Relaxed structures from a DFT study of TaF4 adsorbed on N-terminated ε-TaN(10-11)

They can include metastable forms and reference structures, such as a clean host or a free molecule. Learned potentials proposed many of the starting structures, and made any amorphous part.

A slab (F4N48Ta49), relaxed in rev-vdW-DF2 with the first 56 atoms held:
101
Lattice="10.7408 0 0 0 10.4199 0 0 0 25" pbc="T T F"
N 3.712 1.023 6
N 9.083 3.628 6
N 3.712 6.233 6
N 9.083 8.838 6
Ta 5.541 0 6.553
Ta 0.17 2.605 6.553
Ta 5.541 5.21 6.553
Ta 0.17 7.815 6.553
Ta 2.224 0 6.961
N 7.594 0.559 6.961
Ta 7.594 2.605 6.961
N 2.224 3.164 6.961
Ta 2.224 5.21 6.961
N 7.594 5.769 6.961
Ta 7.594 7.815 6.961
N 2.224 8.374 6.961
Ta 9.648 0 7.369
Ta 4.277 2.605 7.369
Ta 9.648 5.21 7.369
Ta 4.277 7.815 7.369
N 0.735 1.023 7.922
N 6.106 3.628 7.922
N 0.735 6.233 7.922
N 6.106 8.838 7.922
N 5.292 1.023 8.447
N 10.662 3.628 8.447
N 5.292 6.233 8.447
N 10.662 8.838 8.447
Ta 7.12 0 9
Ta 1.75 2.605 9
Ta 7.12 5.21 9
Ta 1.75 7.815 9
Ta 3.803 0 9.408
N 9.174 0.559 9.408
Ta 9.174 2.605 9.408
N 3.803 3.164 9.408
Ta 3.803 5.21 9.408
N 9.174 5.769 9.408
Ta 9.174 7.815 9.408
N 3.803 8.374 9.408
Ta 0.486 0 9.816
Ta 5.857 2.605 9.816
Ta 0.486 5.21 9.816
Ta 5.857 7.815 9.816
N 2.315 1.023 10.369
N 7.685 3.628 10.369
N 2.315 6.233 10.369
N 7.685 8.838 10.369
N 6.872 1.023 10.894
N 1.501 3.628 10.894
N 6.872 6.233 10.894
N 1.501 8.838 10.894
Ta 8.7 0 11.447
Ta 3.33 2.605 11.447
Ta 8.7 5.21 11.447
Ta 3.33 7.815 11.447
Ta 0.024 2.591 11.85
Ta 0.018 7.805 11.842
N 5.382 8.385 11.818
N 0.019 0.55 11.862
N 5.385 3.162 11.862
Ta 5.39 5.203 11.862
N 0.007 5.766 11.854
Ta 5.389 10.415 11.855
Ta 2.078 0.006 12.283
Ta 7.444 2.608 12.26
Ta 2.064 5.207 12.266
Ta 7.432 7.806 12.261
N 3.899 1.025 12.817
N 9.276 3.624 12.785
N 3.896 6.224 12.814
N 9.275 8.831 12.792
N 8.425 1.008 13.328
N 3.05 3.604 13.353
N 8.396 6.193 13.35
N 3.022 8.813 13.366
Ta 10.366 0.007 13.943
Ta 4.997 2.613 13.935
Ta 10.33 5.227 13.922
Ta 4.952 7.83 13.876
Ta 6.905 10.4 14.249
N 1.646 0.605 14.322
Ta 1.482 2.608 14.271
N 7.009 3.233 14.308
Ta 6.822 5.237 14.296
N 1.6 5.769 14.291
Ta 1.515 7.773 14.348
N 6.996 8.389 14.297
Ta 9.088 2.643 14.594
Ta 3.675 5.202 14.638
Ta 9.087 7.856 14.601
Ta 3.759 10.414 14.679
N 5.433 0.971 15.128
N 10.729 3.586 15.155
N 10.697 8.802 15.159
N 5.366 6.297 15.298
Ta 4.122 7.54 16.478
F 2.101 7.753 16.475
F 3.641 9.611 16.616
F 3.373 5.623 16.697
F 5.601 7.987 17.561

A slab (F4N48Ta49), relaxed in rev-vdW-DF2 with the first 56 atoms held:
101
Lattice="10.7408 0 0 0 10.4199 0 0 0 25" pbc="T T F"
N 3.712 1.023 6
N 9.083 3.628 6
N 3.712 6.233 6
N 9.083 8.838 6
Ta 5.541 0 6.553
Ta 0.17 2.605 6.553
Ta 5.541 5.21 6.553
Ta 0.17 7.815 6.553
Ta 2.224 0 6.961
N 7.594 0.559 6.961
Ta 7.594 2.605 6.961
N 2.224 3.164 6.961
Ta 2.224 5.21 6.961
N 7.594 5.769 6.961
Ta 7.594 7.815 6.961
N 2.224 8.374 6.961
Ta 9.648 0 7.369
Ta 4.277 2.605 7.369
Ta 9.648 5.21 7.369
Ta 4.277 7.815 7.369
N 0.735 1.023 7.922
N 6.106 3.628 7.922
N 0.735 6.233 7.922
N 6.106 8.838 7.922
N 5.292 1.023 8.447
N 10.662 3.628 8.447
N 5.292 6.233 8.447
N 10.662 8.838 8.447
Ta 7.12 0 9
Ta 1.75 2.605 9
Ta 7.12 5.21 9
Ta 1.75 7.815 9
Ta 3.803 0 9.408
N 9.174 0.559 9.408
Ta 9.174 2.605 9.408
N 3.803 3.164 9.408
Ta 3.803 5.21 9.408
N 9.174 5.769 9.408
Ta 9.174 7.815 9.408
N 3.803 8.374 9.408
Ta 0.486 0 9.816
Ta 5.857 2.605 9.816
Ta 0.486 5.21 9.816
Ta 5.857 7.815 9.816
N 2.315 1.023 10.369
N 7.685 3.628 10.369
N 2.315 6.233 10.369
N 7.685 8.838 10.369
N 6.872 1.023 10.894
N 1.501 3.628 10.894
N 6.872 6.233 10.894
N 1.501 8.838 10.894
Ta 8.7 0 11.447
Ta 3.33 2.605 11.447
Ta 8.7 5.21 11.447
Ta 3.33 7.815 11.447
N 0.009 0.547 11.846
Ta 0.02 2.588 11.847
N 5.393 3.174 11.837
Ta 0.024 7.793 11.849
Ta 5.393 0.001 11.857
Ta 5.394 5.206 11.86
N 0.007 5.756 11.861
N 5.385 8.376 11.854
Ta 7.445 2.593 12.286
Ta 2.062 5.218 12.266
Ta 7.442 7.806 12.269
Ta 2.063 10.41 12.265
N 3.889 1.026 12.786
N 9.275 3.616 12.804
N 3.901 6.238 12.804
N 9.28 8.824 12.789
N 3.035 3.626 13.327
N 8.435 0.983 13.352
N 8.38 6.184 13.361
N 3.058 8.831 13.354
Ta 4.916 2.671 13.863
Ta 10.355 5.207 13.938
Ta 4.991 7.855 13.931
Ta 10.358 10.418 13.915
Ta 1.503 2.579 14.248
Ta 6.874 0.002 14.265
N 1.639 0.559 14.333
N 6.986 3.131 14.35
N 1.63 5.814 14.314
Ta 1.494 7.821 14.265
N 7.024 8.421 14.317
Ta 6.876 5.211 14.392
Ta 3.727 0.088 14.59
Ta 3.724 5.26 14.6
Ta 9.099 7.842 14.599
Ta 9.118 2.576 14.673
N 0.052 3.572 15.13
N 5.335 6.26 15.148
N 0.002 8.788 15.157
N 5.386 1.106 15.262
Ta 6.381 2.485 16.398
F 6.796 4.5 16.503
F 8.488 2.633 16.619
F 4.904 2.962 17.482
F 6.749 1.099 17.645

A slab (F4N48Ta49), relaxed in rev-vdW-DF2 with the first 56 atoms held:
101
Lattice="10.7408 0 0 0 10.4199 0 0 0 25" pbc="T T F"
N 3.712 1.023 6
N 9.083 3.628 6
N 3.712 6.233 6
N 9.083 8.838 6
Ta 5.541 0 6.553
Ta 0.17 2.605 6.553
Ta 5.541 5.21 6.553
Ta 0.17 7.815 6.553
Ta 2.224 0 6.961
N 7.594 0.559 6.961
Ta 7.594 2.605 6.961
N 2.224 3.164 6.961
Ta 2.224 5.21 6.961
N 7.594 5.769 6.961
Ta 7.594 7.815 6.961
N 2.224 8.374 6.961
Ta 9.648 0 7.369
Ta 4.277 2.605 7.369
Ta 9.648 5.21 7.369
Ta 4.277 7.815 7.369
N 0.735 1.023 7.922
N 6.106 3.628 7.922
N 0.735 6.233 7.922
N 6.106 8.838 7.922
N 5.292 1.023 8.447
N 10.662 3.628 8.447
N 5.292 6.233 8.447
N 10.662 8.838 8.447
Ta 7.12 0 9
Ta 1.75 2.605 9
Ta 7.12 5.21 9
Ta 1.75 7.815 9
Ta 3.803 0 9.408
N 9.174 0.559 9.408
Ta 9.174 2.605 9.408
N 3.803 3.164 9.408
Ta 3.803 5.21 9.408
N 9.174 5.769 9.408
Ta 9.174 7.815 9.408
N 3.803 8.374 9.408
Ta 0.486 0 9.816
Ta 5.857 2.605 9.816
Ta 0.486 5.21 9.816
Ta 5.857 7.815 9.816
N 2.315 1.023 10.369
N 7.685 3.628 10.369
N 2.315 6.233 10.369
N 7.685 8.838 10.369
N 6.872 1.023 10.894
N 1.501 3.628 10.894
N 6.872 6.233 10.894
N 1.501 8.838 10.894
Ta 8.7 0 11.447
Ta 3.33 2.605 11.447
Ta 8.7 5.21 11.447
Ta 3.33 7.815 11.447
N 0.011 0.545 11.85
N 0.02 5.798 11.798
Ta 0.027 2.586 11.851
N 5.374 3.158 11.854
Ta 5.386 5.199 11.864
Ta 0.016 7.824 11.856
N 5.392 8.356 11.867
Ta 5.396 10.396 11.852
Ta 7.428 2.59 12.269
Ta 2.065 5.213 12.28
Ta 7.449 7.818 12.289
Ta 2.074 10.416 12.258
N 3.911 1.018 12.788
N 9.251 3.605 12.77
N 3.894 6.226 12.824
N 9.258 8.832 12.824
N 3.056 8.824 13.32
N 8.422 1.011 13.365
N 3.043 3.595 13.387
N 8.417 6.211 13.372
Ta 10.294 5.206 13.789
Ta 10.345 0.016 13.922
Ta 4.981 2.609 13.929
Ta 4.992 7.808 13.945
N 1.645 0.565 14.309
Ta 1.496 2.558 14.255
N 7.007 3.165 14.333
Ta 6.852 5.173 14.264
N 1.581 5.819 14.3
Ta 1.541 7.872 14.311
N 7.022 8.394 14.342
Ta 6.871 10.407 14.275
Ta 3.737 0.023 14.588
Ta 9.11 2.687 14.593
Ta 3.71 5.216 14.713
Ta 9.144 7.8 14.694
N 0.019 8.866 15.124
N 5.385 0.974 15.155
N 5.374 6.158 15.171
N 0.092 3.686 15.251
Ta 0.489 5.52 16.255
F 2.588 4.728 16.42
F 9.596 6.834 16.618
F 1.563 7.159 16.552
F 10.646 4.703 17.859

A slab (F4N48Ta49), relaxed in rev-vdW-DF2 with the first 56 atoms held:
101
Lattice="10.7408 0 0 0 10.4199 0 0 0 25" pbc="T T F"
N 3.712 1.023 6
N 9.083 3.628 6
N 3.712 6.233 6
N 9.083 8.838 6
Ta 5.541 0 6.553
Ta 0.17 2.605 6.553
Ta 5.541 5.21 6.553
Ta 0.17 7.815 6.553
Ta 2.224 0 6.961
N 7.594 0.559 6.961
Ta 7.594 2.605 6.961
N 2.224 3.164 6.961
Ta 2.224 5.21 6.961
N 7.594 5.769 6.961
Ta 7.594 7.815 6.961
N 2.224 8.374 6.961
Ta 9.648 0 7.369
Ta 4.277 2.605 7.369
Ta 9.648 5.21 7.369
Ta 4.277 7.815 7.369
N 0.735 1.023 7.922
N 6.106 3.628 7.922
N 0.735 6.233 7.922
N 6.106 8.838 7.922
N 5.292 1.023 8.447
N 10.662 3.628 8.447
N 5.292 6.233 8.447
N 10.662 8.838 8.447
Ta 7.12 0 9
Ta 1.75 2.605 9
Ta 7.12 5.21 9
Ta 1.75 7.815 9
Ta 3.803 0 9.408
N 9.174 0.559 9.408
Ta 9.174 2.605 9.408
N 3.803 3.164 9.408
Ta 3.803 5.21 9.408
N 9.174 5.769 9.408
Ta 9.174 7.815 9.408
N 3.803 8.374 9.408
Ta 0.486 0 9.816
Ta 5.857 2.605 9.816
Ta 0.486 5.21 9.816
Ta 5.857 7.815 9.816
N 2.315 1.023 10.369
N 7.685 3.628 10.369
N 2.315 6.233 10.369
N 7.685 8.838 10.369
N 6.872 1.023 10.894
N 1.501 3.628 10.894
N 6.872 6.233 10.894
N 1.501 8.838 10.894
Ta 8.7 0 11.447
Ta 3.33 2.605 11.447
Ta 8.7 5.21 11.447
Ta 3.33 7.815 11.447
N 0.02 0.588 11.798
N 0.011 5.755 11.85
Ta 0.016 2.615 11.855
N 5.392 3.146 11.867
Ta 5.396 5.186 11.852
Ta 0.028 7.796 11.851
N 5.374 8.368 11.854
Ta 5.386 10.409 11.864
Ta 2.065 0.003 12.28
Ta 7.449 2.608 12.289
Ta 2.074 5.206 12.258
Ta 7.428 7.8 12.269
N 3.894 1.016 12.824
N 9.258 3.622 12.824
N 3.911 6.228 12.788
N 9.251 8.815 12.77
N 3.056 3.614 13.32
N 8.417 1.001 13.372
N 8.422 6.221 13.365
N 3.043 8.805 13.387
Ta 10.294 10.416 13.789
Ta 4.992 2.598 13.945
Ta 10.345 5.226 13.922
Ta 4.981 7.819 13.929
N 1.58 0.609 14.3
Ta 1.54 2.662 14.31
N 7.022 3.185 14.343
Ta 6.87 5.197 14.275
N 1.645 5.775 14.309
Ta 1.495 7.768 14.254
N 7.007 8.375 14.333
Ta 6.851 10.382 14.264
Ta 3.737 5.233 14.588
Ta 9.109 7.897 14.593
Ta 3.71 0.006 14.713
Ta 9.145 2.589 14.694
N 0.02 3.656 15.124
N 5.373 0.948 15.171
N 5.385 6.184 15.155
N 0.092 8.896 15.251
Ta 0.488 0.308 16.255
F 2.586 9.932 16.418
F 9.594 1.626 16.618
F 1.565 1.945 16.553
F 10.637 9.911 17.857

A slab (F4N48Ta49), relaxed in rev-vdW-DF2 with the first 56 atoms held:
101
Lattice="10.7408 0 0 0 10.4199 0 0 0 25" pbc="T T F"
N 3.712 1.023 6
N 9.083 3.628 6
N 3.712 6.233 6
N 9.083 8.838 6
Ta 5.541 0 6.553
Ta 0.17 2.605 6.553
Ta 5.541 5.21 6.553
Ta 0.17 7.815 6.553
Ta 2.224 0 6.961
N 7.594 0.559 6.961
Ta 7.594 2.605 6.961
N 2.224 3.164 6.961
Ta 2.224 5.21 6.961
N 7.594 5.769 6.961
Ta 7.594 7.815 6.961
N 2.224 8.374 6.961
Ta 9.648 0 7.369
Ta 4.277 2.605 7.369
Ta 9.648 5.21 7.369
Ta 4.277 7.815 7.369
N 0.735 1.023 7.922
N 6.106 3.628 7.922
N 0.735 6.233 7.922
N 6.106 8.838 7.922
N 5.292 1.023 8.447
N 10.662 3.628 8.447
N 5.292 6.233 8.447
N 10.662 8.838 8.447
Ta 7.12 0 9
Ta 1.75 2.605 9
Ta 7.12 5.21 9
Ta 1.75 7.815 9
Ta 3.803 0 9.408
N 9.174 0.559 9.408
Ta 9.174 2.605 9.408
N 3.803 3.164 9.408
Ta 3.803 5.21 9.408
N 9.174 5.769 9.408
Ta 9.174 7.815 9.408
N 3.803 8.374 9.408
Ta 0.486 0 9.816
Ta 5.857 2.605 9.816
Ta 0.486 5.21 9.816
Ta 5.857 7.815 9.816
N 2.315 1.023 10.369
N 7.685 3.628 10.369
N 2.315 6.233 10.369
N 7.685 8.838 10.369
N 6.872 1.023 10.894
N 1.501 3.628 10.894
N 6.872 6.233 10.894
N 1.501 8.838 10.894
Ta 8.7 0 11.447
Ta 3.33 2.605 11.447
Ta 8.7 5.21 11.447
Ta 3.33 7.815 11.447
N 5.382 3.15 11.85
N 5.391 8.403 11.798
Ta 5.386 0.01 11.856
N 0.021 0.541 11.867
Ta 0.026 2.582 11.852
Ta 5.398 5.191 11.852
N 0.004 5.763 11.854
Ta 0.015 7.804 11.864
Ta 2.079 0.003 12.289
Ta 7.445 2.602 12.258
Ta 2.058 5.195 12.269
Ta 7.436 7.817 12.28
N 3.888 1.017 12.824
N 9.281 3.623 12.788
N 3.881 6.21 12.77
N 9.264 8.831 12.824
N 8.426 1.01 13.32
N 3.052 3.616 13.365
N 8.414 6.2 13.387
N 3.047 8.816 13.372
Ta 4.923 7.811 13.79
Ta 4.975 2.621 13.922
Ta 10.351 5.214 13.929
Ta 10.362 10.413 13.945
Ta 6.911 0.058 14.31
N 1.651 0.58 14.343
Ta 1.5 2.592 14.275
N 7.015 3.17 14.309
Ta 6.866 5.163 14.254
N 1.636 5.77 14.333
Ta 1.481 7.778 14.264
N 6.95 8.424 14.3
Ta 9.108 2.628 14.588
Ta 3.739 5.293 14.593
Ta 9.081 7.821 14.713
Ta 3.774 10.405 14.694
N 5.39 1.051 15.124
N 0.015 3.579 15.155
N 0.003 8.763 15.171
N 5.464 6.291 15.252
Ta 5.86 8.125 16.255
F 7.959 7.33 16.419
F 4.226 9.441 16.619
F 6.935 9.762 16.552
F 5.273 7.307 17.858
